Relaxed surfaces of LaTe2 (C2/m)

Miller indices refer to the conventional cell with roughly a = 10.7 Å, b = 5.0 Å, c = 8.6 Å, beta = 95.8°. A slab's termination, or an adsorbate's site, needn't be the most stable one. Unless it was free, the lattice is the bulk crystal's, which may come from another functional.

A (11-1) slab (8 La and 16 Te atoms), relaxed in r2SCAN:
24
Lattice="5.8653 0 0 -2.9986 9.5033 0 0 0 30.3021" pbc="T T F"
Te 2.184 2.98 7.975
Te 0.52 6.944 8.445
La -0.725 3.964 8.935
Te 3.339 6.789 9.265
La 2.099 0.185 9.428
Te 5.027 1.109 10.375
Te 0.121 4.915 11.937
Te -1.221 8.911 12.572
La 3.08 5.968 12.807
La -0.028 2.076 13.388
Te 1.265 8.595 13.718
Te 2.921 3.134 14.365
Te -1.994 6.793 15.937
Te -0.338 1.332 16.584
La 0.955 7.85 16.915
La 3.712 3.959 17.495
Te 2.148 1.016 17.73
Te 0.806 5.012 18.365
Te 1.765 8.818 19.927
La 1.827 0.238 20.874
Te 3.453 3.138 21.037
La 1.652 5.963 21.367
Te 0.407 2.983 21.857
Te -1.258 6.947 22.328

A (201) slab (8 La and 16 Te atoms), relaxed in r2SCAN:
24
Lattice="5.0346 0 0 -2.5173 10.576 0 0 0 31.8595" pbc="T T F"
Te 2.521 6.352 7.953
Te 2.519 9.845 8.537
La 0.002 7.876 9.319
La 2.517 3.897 9.946
Te 0 1.682 10.002
Te 0.002 5.398 11.324
Te -0.001 9.493 12.129
Te 2.517 2.607 12.985
La 0 0.517 13.4
La 0.001 6.989 14.161
Te 2.518 4.844 14.595
Te 2.519 8.608 15.484
Te -0.001 1.968 16.376
Te -0.001 5.732 17.265
La 2.516 3.587 17.699
La 2.518 10.059 18.46
Te 0 7.969 18.874
Te 2.518 1.083 19.73
Te 2.515 5.178 20.536
La 0 6.679 21.913
Te 2.518 8.894 21.858
La 2.515 2.7 22.541
Te -0.002 0.731 23.323
Te -0.004 4.224 23.907

A (11-2) slab (20 La and 40 Te atoms), relaxed in r2SCAN:
60
Lattice="11.7306 0 0 -5.1593 12.1954 0 0 0 31.2686" pbc="T T F"
Te 0.242 6.617 7.698
Te 5.829 7.541 7.936
Te 6.95 10.067 8.349
Te 0.602 10.675 8.459
La 2.726 8.383 8.635
La -1.868 8.77 8.82
Te 1.659 1.861 9.995
Te 7.404 2.152 10.185
La 0.074 4.708 10.185
La 5.971 5.066 10.259
Te 8.949 6.285 10.699
Te 2.95 6.07 10.77
Te 4.245 2.218 11.039
Te 3.799 10.231 11.045
Te 9.997 2.148 11.255
Te -2.035 10.481 11.479
La 6.697 11.519 11.537
La 0.928 11.62 11.526
La 3.715 8.018 13.329
Te -0.298 5.211 13.355
Te 5.566 5.226 13.394
La -2.134 7.994 13.426
Te 0.826 9.315 13.946
Te 6.626 9.335 13.963
Te 0.99 1.197 14.153
Te 6.854 1.238 14.211
Te 2.143 5.286 14.605
La 3.947 2.505 14.66
La 9.817 2.533 14.682
Te 7.996 5.3 14.676
La 1.524 11.221 16.545
Te -2.531 8.467 16.622
Te 3.346 8.453 16.551
La -4.336 11.248 16.566
Te 9.647 0.32 17.015
Te 3.78 0.361 17.073
Te -1.215 4.439 17.281
Te 4.715 4.419 17.263
La 1.745 5.759 17.801
Te 5.776 8.527 17.832
La 7.627 5.736 17.897
Te -0.091 8.543 17.872
La 10.413 2.133 19.701
La 4.645 2.235 19.69
Te 1.646 3.272 19.748
Te 1.345 11.605 19.972
Te 7.543 3.522 20.181
Te -4.634 11.535 20.187
Te 2.392 7.469 20.528
Te 8.392 7.684 20.457
La 5.37 8.687 20.967
La -0.463 9.046 21.041
Te 3.938 11.601 21.041
Te -2.048 11.892 21.231
La 1.479 4.984 22.407
La 8.616 5.37 22.591
Te -0.991 3.079 22.767
Te 4.392 3.687 22.877
Te 5.513 6.213 23.291
Te -0.631 7.137 23.529

A (51-2) slab (12 La and 24 Te atoms), relaxed in r2SCAN with the first 14 atoms held:
36
Lattice="9.9263 0 0 4.4021 12.4887 0 0 0 26.7417" pbc="T T F"
Te 12.147 10.574 11.499
Te 6.167 8.855 11.564
Te 10.003 6.997 11.891
La 9.298 3.789 12.377
La 3.337 7.661 12.526
Te 2.632 4.453 13.011
Te 6.468 2.595 13.338
Te 0.488 0.875 13.403
Te 8.726 11.506 13.73
La 8.021 8.298 14.216
La 11.986 12.17 14.365
Te 11.281 8.962 14.851
Te 9.138 5.385 15.243
Te 5.191 7.104 15.178
Te 6.7 10.431 8.097
La 6.521 7.338 8.842
Te 9.758 7.758 9.227
Te 5.075 0.874 9.347
Te 3.664 6.398 9.563
Te 0.98 2.348 9.725
Te 7.607 4.456 9.724
La 4.871 11.68 10.329
La 8.934 10.449 10.588
La 4.782 3.686 10.758
Te 2.989 0.97 11.267
Te 3.966 2.5 15.475
La 6.575 12.273 15.984
La 2.424 5.51 16.154
La 6.487 4.278 16.412
Te 5.975 1.123 17.017
Te 13.677 11.503 17.017
Te 7.694 9.561 17.179
Te 1.881 2.596 17.395
Te 11.526 8.201 17.515
La 4.837 8.621 17.9
Te 4.658 5.527 18.645

A (203) slab (10 La and 20 Te atoms), relaxed in r2SCAN:
30
Lattice="5.0346 0 0 -2.5173 18.8687 0 0 0 27.603" pbc="T T F"
Te 0.005 17.184 8.212
La 2.519 15.256 8.517
Te 0.001 10.29 8.769
Te 0.001 13.16 8.999
Te -0.002 6.977 9.489
La 2.517 8.841 10.249
La 2.517 0.701 10.432
Te 0.002 2.644 10.484
Te 2.516 15.206 11.604
Te 2.515 17.96 11.821
Te 2.511 11.49 12.114
La 0.002 5.366 12.312
La -0.002 13.453 12.605
Te 2.524 7.373 13.051
Te 2.519 0.974 13.765
Te 2.515 3.727 13.838
Te -0.006 16.196 14.552
La 2.519 10.117 14.998
La 2.516 18.204 15.291
Te 0.006 12.08 15.489
Te 0.002 5.61 15.782
Te 0.001 8.364 15.999
Te -0.002 2.057 17.119
La 2.517 4 17.172
La 0 14.729 17.354
Te 2.519 16.593 18.114
Te 2.516 10.41 18.604
Te 2.517 13.279 18.834
La -0.002 8.313 19.086
Te 2.512 6.386 19.391

A (001) slab (4 La and 8 Te atoms), relaxed in r2SCAN:
12
Lattice="5.0346 0 0 -2.5173 5.2976 0 0 0 30.0171" pbc="T T F"
Te 2.517 4.618 7.686
La 0 2.675 8.37
Te 2.517 1.778 10.301
Te 0 4.461 11.175
La 2.517 3.601 13.156
Te 0 1.551 13.646
Te 2.517 3.746 16.371
La 0 1.696 16.862
Te 2.517 0.836 18.842
Te 0 3.519 19.716
La 2.517 2.623 21.647
Te 0 0.68 22.331

A (13-3) slab (16 La and 32 Te atoms), relaxed in r2SCAN with the first 18 atoms held:
48
Lattice="9.9652 0 0 2.7512 15.8541 0 0 0 27.5054" pbc="T T F"
Te 10.568 9.939 11.976
Te 6.4 2.047 12.15
La 4.639 13.111 12.269
La 9.272 14.625 12.35
Te 4.761 9.835 12.469
Te 0.593 1.943 12.643
Te 12.332 15.343 13.419
Te 8.165 7.451 13.593
La 3.653 2.661 13.713
La 8.286 4.175 13.793
Te 6.526 15.239 13.912
Te 2.358 7.347 14.086
Te 1.381 4.893 14.863
Te 9.929 12.855 15.037
La 5.418 8.065 15.156
La 10.051 9.579 15.236
Te 5.539 4.789 15.355
Te 4.123 12.751 15.529
Te 3.84 2.005 7.736
Te 8.066 1.911 8.458
La 6.887 14.845 8.464
Te 9.963 15.173 9.129
Te 5.572 7.106 9.346
La 1.185 2.284 9.488
La 5.702 3.895 9.566
Te 9.859 7.268 9.726
Te 4.124 15.01 9.721
Te 8.906 4.641 9.926
Te 7.392 12.479 10.581
La 2.883 7.658 10.939
La 7.477 9.128 10.956
Te 2.954 4.436 11.146
Te 11.542 12.397 11.114
Te 8.985 2.4 16.36
Te 3.149 10.293 16.392
La 7.213 13.562 16.549
La 11.807 15.032 16.566
Te 7.298 10.211 16.924
Te 3.033 2.195 17.58
Te 10.566 7.68 17.784
Te 4.831 15.422 17.78
La 6.237 2.941 17.94
La 0.789 4.552 18.017
Te 9.118 15.585 18.159
Te 4.728 7.517 18.376
Te 3.873 4.925 19.047
La 7.803 7.845 19.041
Te 8.099 4.831 19.769

A (101) slab (10 La and 20 Te atoms), relaxed in r2SCAN:
30
Lattice="5.0346 0 0 0 14.3483 0 0 0 29.5849" pbc="T T F"
Te 2.517 7.204 8.011
Te 2.517 3.871 8.239
La 0 12.095 8.392
Te 2.517 13.998 8.433
Te 2.517 9.989 8.681
La 0 5.6 9.28
La 2.517 1.906 10.792
Te 0 7.915 11.544
Te 0 11.694 11.473
Te 0 3.722 11.85
Te 0 0.059 12.006
La 2.517 9.786 12.293
La 0 6.053 14.185
Te 2.517 1.64 14.293
Te 2.517 12.161 14.612
Te 2.517 8.027 14.973
Te 2.517 4.199 15.292
La 0 14.135 15.4
La 2.517 10.401 17.292
Te 0 5.781 17.579
Te 0 2.117 17.735
Te 0 12.273 18.041
Te 0 8.493 18.112
La 2.517 3.933 18.793
La 0 0.24 20.305
Te 2.517 10.199 20.904
Te 2.517 6.19 21.152
La 0 8.093 21.193
Te 2.517 1.969 21.346
Te 2.517 12.983 21.573

A (31-1) slab (14 La and 28 Te atoms), relaxed in r2SCAN:
42
Lattice="9.2247 0 0 -4.6543 8.8115 0 0 0 33.4876" pbc="T T F"
Te 7.295 2.814 7.827
Te 3.56 0.144 7.932
Te 1.189 4.084 8.317
La 0.601 0.962 8.748
Te 4.589 6.642 8.691
La -1.522 5.954 8.966
La 5.261 1.471 10.284
Te 2.48 3.355 10.683
Te 0.401 7.145 11.266
Te 6.117 4.562 11.401
Te 8.221 0.971 11.457
La 3.585 6.624 11.73
Te 4.257 1.764 13.557
La 1.036 2.139 13.588
Te -1.512 4.299 13.634
Te -3.733 7.762 14.215
Te 1.97 5.263 14.262
La -0.513 7.453 14.377
La 6.07 2.876 16.13
Te 3.488 4.893 16.534
Te 0.064 2.365 16.678
Te 1.367 8.545 16.81
Te -2.057 6.017 16.954
La 4.585 8.034 17.358
La 1.944 3.457 19.11
Te -0.54 5.647 19.225
Te 5.163 3.148 19.272
Te 1.828 0.335 19.931
Te 2.942 6.611 19.854
La 0.395 8.772 19.9
La -2.155 4.286 21.757
Te 7.089 1.127 22.031
Te 4.538 6.348 22.086
Te 1.029 3.766 22.222
Te -1.049 7.555 22.805
La 0.824 0.628 23.204
La 2.952 4.956 24.521
La 5.483 1.136 24.74
Te 6.066 4.268 24.797
Te 0.241 6.826 25.171
Te 2.525 1.954 25.556
Te 3.36 8.096 25.661
